Relaxed surfaces of Al3V (Pm-3m)

Miller indices refer to the conventional cell with roughly a = 3.9 Å. A slab's termination, or an adsorbate's site, needn't be the most stable one. Unless it was free, the lattice is the bulk crystal's, which may come from another functional.

A (111) slab (48 Al and 16 V atoms), relaxed in RPBE:
64
Lattice="5.6581 0 0 0 19.1519 0 0 0 21.4247" pbc="T T F"
Al 1.43 0.621 7.145
Al 4.228 0.621 7.145
Al 1.4 5.41 7.143
Al 4.258 5.41 7.143
Al 1.43 10.197 7.145
Al 4.228 10.197 7.145
Al 1.4 14.986 7.143
Al 4.258 14.986 7.143
Al 2.829 2.991 7.157
Al 0 7.781 7.151
Al 2.829 12.567 7.157
Al 0 17.357 7.151
V 0 3.012 7.526
V 2.829 7.802 7.526
V 0 12.588 7.526
V 2.829 17.378 7.526
Al 2.829 6.185 9.55
Al 2.829 15.761 9.55
Al 0 1.396 9.556
Al 1.429 3.809 9.555
Al 4.229 3.809 9.555
Al 1.401 8.597 9.553
Al 4.257 8.597 9.553
Al 0 10.972 9.556
Al 1.429 13.385 9.555
Al 4.229 13.385 9.555
Al 1.401 18.173 9.553
Al 4.257 18.173 9.553
V 2.829 1.403 9.675
V 0 6.197 9.67
V 2.829 10.978 9.675
V 0 15.773 9.67
V 2.829 4.604 11.749
V 2.829 14.18 11.749
V 0 9.385 11.755
V 0 18.961 11.755
Al 1.429 2.197 11.87
Al 4.229 2.197 11.87
Al 0 4.61 11.869
Al 1.401 6.985 11.871
Al 4.257 6.985 11.871
Al 2.829 9.397 11.875
Al 1.429 11.773 11.87
Al 4.229 11.773 11.87
Al 0 14.186 11.869
Al 1.401 16.561 11.871
Al 4.257 16.561 11.871
Al 2.829 18.973 11.875
V 0 2.994 13.899
V 2.829 7.78 13.899
V 0 12.57 13.899
V 2.829 17.356 13.899
Al 1.4 0.596 14.282
Al 4.258 0.596 14.282
Al 2.829 3.015 14.268
Al 1.43 5.385 14.28
Al 4.228 5.385 14.28
Al 0 7.801 14.273
Al 1.4 10.172 14.282
Al 4.258 10.172 14.282
Al 2.829 12.591 14.268
Al 1.43 14.961 14.28
Al 4.228 14.961 14.28
Al 0 17.377 14.273

A (111) slab with O added as an adsorbate (96 Al, 1 O and 32 V atoms, net moment 1 μB), relaxed in RPBE with the first 64 atoms held:
129
Lattice="11.3161 0 0 0 19.1519 0 0 0 21.4247" pbc="T T F"
Al 1.43 0.621 5.895
Al 4.228 0.621 5.895
Al 7.088 0.621 5.895
Al 9.886 0.621 5.895
Al 2.829 2.991 5.907
Al 8.487 2.991 5.907
Al 1.4 5.41 5.893
Al 4.258 5.41 5.893
Al 7.058 5.41 5.893
Al 9.916 5.41 5.893
Al 0 7.781 5.901
Al 5.658 7.781 5.901
Al 1.43 10.197 5.895
Al 4.228 10.197 5.895
Al 7.088 10.197 5.895
Al 9.886 10.197 5.895
Al 2.829 12.567 5.907
Al 8.487 12.567 5.907
Al 1.4 14.986 5.893
Al 4.258 14.986 5.893
Al 7.058 14.986 5.893
Al 9.916 14.986 5.893
Al 0 17.357 5.901
Al 5.658 17.357 5.901
V 0 3.012 6.276
V 5.658 3.012 6.276
V 2.829 7.802 6.276
V 8.487 7.802 6.276
V 0 12.588 6.276
V 5.658 12.588 6.276
V 2.829 17.378 6.276
V 8.487 17.378 6.276
Al 0 1.396 8.306
Al 5.658 1.396 8.306
Al 1.429 3.809 8.305
Al 4.229 3.809 8.305
Al 7.087 3.809 8.305
Al 9.887 3.809 8.305
Al 2.829 6.185 8.3
Al 8.487 6.185 8.3
Al 1.401 8.597 8.303
Al 4.257 8.597 8.303
Al 7.059 8.597 8.303
Al 9.915 8.597 8.303
Al 0 10.972 8.306
Al 5.658 10.972 8.306
Al 1.429 13.385 8.305
Al 4.229 13.385 8.305
Al 7.087 13.385 8.305
Al 9.887 13.385 8.305
Al 2.829 15.761 8.3
Al 8.487 15.761 8.3
Al 1.401 18.173 8.303
Al 4.257 18.173 8.303
Al 7.059 18.173 8.303
Al 9.915 18.173 8.303
V 2.829 1.403 8.425
V 8.487 1.403 8.425
V 0 6.197 8.42
V 5.658 6.197 8.42
V 2.829 10.978 8.425
V 8.487 10.978 8.425
V 0 15.773 8.42
V 5.658 15.773 8.42
V 2.855 4.613 10.492
V 8.468 4.605 10.48
V 5.659 9.39 10.502
V 11.315 9.375 10.512
V 2.827 14.178 10.499
V 8.486 14.179 10.499
V 5.651 18.962 10.506
V 11.306 18.953 10.495
Al 4.226 2.194 10.608
Al 7.087 2.194 10.62
Al 9.883 2.201 10.637
Al 5.661 4.611 10.604
Al 1.402 6.981 10.607
Al 4.259 6.998 10.607
Al 7.05 6.992 10.614
Al 9.908 6.976 10.618
Al 2.827 9.398 10.619
Al 8.487 9.4 10.617
Al 1.424 11.77 10.618
Al 4.227 11.774 10.617
Al 7.085 11.776 10.617
Al 9.887 11.771 10.618
Al 5.657 14.183 10.617
Al 11.312 14.18 10.619
Al 1.395 16.549 10.614
Al 4.257 16.557 10.616
Al 7.054 16.56 10.619
Al 9.909 16.554 10.618
Al 2.817 18.964 10.621
Al 8.484 18.97 10.626
Al 1.425 2.212 10.682
Al 0.008 4.596 10.684
V 5.649 2.986 12.642
V 2.821 7.79 12.642
V 8.465 7.806 12.638
V 5.654 12.565 12.646
V 11.311 12.557 12.647
V 2.828 17.318 12.638
V 8.473 17.348 12.645
V 11.286 2.949 12.837
Al 1.4 0.512 12.991
Al 4.231 0.578 13.041
Al 7.042 0.585 13.031
Al 9.898 0.561 13.046
Al 2.89 3.001 13.041
Al 8.461 3.014 13.026
Al 4.274 5.414 12.961
Al 7.071 5.393 13.011
Al 9.817 5.412 12.986
Al 1.456 5.453 13.036
Al 5.656 7.815 13.013
Al 11.293 7.785 13.035
Al 1.393 10.166 13.031
Al 4.25 10.174 13.027
Al 7.052 10.177 13.032
Al 9.907 10.17 13.036
Al 2.823 12.582 13.018
Al 8.483 12.588 13.019
Al 1.423 14.943 13.024
Al 4.225 14.947 13.028
Al 9.878 14.947 13.024
Al 7.083 14.954 13.028
Al 11.303 17.343 13.014
Al 5.647 17.365 13.03
O 1.5 3.844 13.91

A (111) slab with O added as an adsorbate (96 Al, 1 O and 32 V atoms, net moment 0.5 μB), relaxed in RPBE with the first 64 atoms held:
129
Lattice="11.3161 0 0 0 19.1519 0 0 0 21.4247" pbc="T T F"
Al 1.43 0.621 5.895
Al 4.228 0.621 5.895
Al 7.088 0.621 5.895
Al 9.886 0.621 5.895
Al 2.829 2.991 5.907
Al 8.487 2.991 5.907
Al 1.4 5.41 5.893
Al 4.258 5.41 5.893
Al 7.058 5.41 5.893
Al 9.916 5.41 5.893
Al 0 7.781 5.901
Al 5.658 7.781 5.901
Al 1.43 10.197 5.895
Al 4.228 10.197 5.895
Al 7.088 10.197 5.895
Al 9.886 10.197 5.895
Al 2.829 12.567 5.907
Al 8.487 12.567 5.907
Al 1.4 14.986 5.893
Al 4.258 14.986 5.893
Al 7.058 14.986 5.893
Al 9.916 14.986 5.893
Al 0 17.357 5.901
Al 5.658 17.357 5.901
V 0 3.012 6.276
V 5.658 3.012 6.276
V 2.829 7.802 6.276
V 8.487 7.802 6.276
V 0 12.588 6.276
V 5.658 12.588 6.276
V 2.829 17.378 6.276
V 8.487 17.378 6.276
Al 0 1.396 8.306
Al 5.658 1.396 8.306
Al 1.429 3.809 8.305
Al 4.229 3.809 8.305
Al 7.087 3.809 8.305
Al 9.887 3.809 8.305
Al 2.829 6.185 8.3
Al 8.487 6.185 8.3
Al 1.401 8.597 8.303
Al 4.257 8.597 8.303
Al 7.059 8.597 8.303
Al 9.915 8.597 8.303
Al 0 10.972 8.306
Al 5.658 10.972 8.306
Al 1.429 13.385 8.305
Al 4.229 13.385 8.305
Al 7.087 13.385 8.305
Al 9.887 13.385 8.305
Al 2.829 15.761 8.3
Al 8.487 15.761 8.3
Al 1.401 18.173 8.303
Al 4.257 18.173 8.303
Al 7.059 18.173 8.303
Al 9.915 18.173 8.303
V 2.829 1.403 8.425
V 8.487 1.403 8.425
V 0 6.197 8.42
V 5.658 6.197 8.42
V 2.829 10.978 8.425
V 8.487 10.978 8.425
V 0 15.773 8.42
V 5.658 15.773 8.42
V 2.828 4.606 10.499
V 8.489 4.599 10.502
V 0.023 9.396 10.534
V 5.661 9.382 10.501
V 2.833 14.151 10.534
V 8.478 14.178 10.497
V -0.001 18.963 10.5
V 5.66 18.96 10.504
Al 1.428 2.199 10.617
Al 4.233 2.198 10.617
Al 7.087 2.195 10.619
Al 9.889 2.197 10.619
Al 0.003 4.607 10.619
Al 5.659 4.603 10.617
Al 1.405 6.986 10.626
Al 4.261 6.98 10.615
Al 7.058 6.975 10.61
Al 9.92 6.982 10.614
Al 2.832 9.402 10.629
Al 8.494 9.39 10.616
Al 1.411 11.781 10.589
Al 4.222 11.762 10.624
Al 7.093 11.769 10.617
Al 9.886 11.772 10.624
Al 0 14.189 10.624
Al 5.656 14.182 10.624
Al 1.405 16.56 10.616
Al 4.256 16.559 10.618
Al 7.06 16.56 10.62
Al 9.916 16.559 10.619
Al 2.83 18.977 10.613
Al 8.487 18.972 10.622
V 0.004 2.99 12.647
V 5.658 2.987 12.647
V 8.48 7.742 12.64
V 2.846 7.767 12.65
V 2.844 17.391 12.644
V 5.664 12.558 12.652
V 11.298 12.579 12.705
V 8.488 17.358 12.65
Al 1.403 0.604 13.028
Al 4.263 0.602 13.03
Al 7.063 0.596 13.029
Al 9.916 0.598 13.028
Al 2.832 3.012 13.02
Al 8.488 3.003 13.021
Al 1.434 5.374 13.03
Al 4.234 5.372 13.027
Al 7.088 5.363 13.025
Al 9.889 5.366 13.028
Al 5.678 7.77 13.02
Al 4.333 10.121 12.996
Al 7.071 10.149 13.016
Al 9.867 10.128 12.992
Al 8.488 12.582 13.02
Al 1.439 15.025 12.988
Al 7.093 14.959 13.025
Al 9.893 14.967 13.027
Al 5.666 17.383 13.025
Al 11.315 17.393 13.009
Al 11.298 7.778 13.051
Al 1.445 10.039 13.073
Al 2.955 12.613 13.074
Al 4.235 14.986 13.054
O 1.546 11.704 13.808
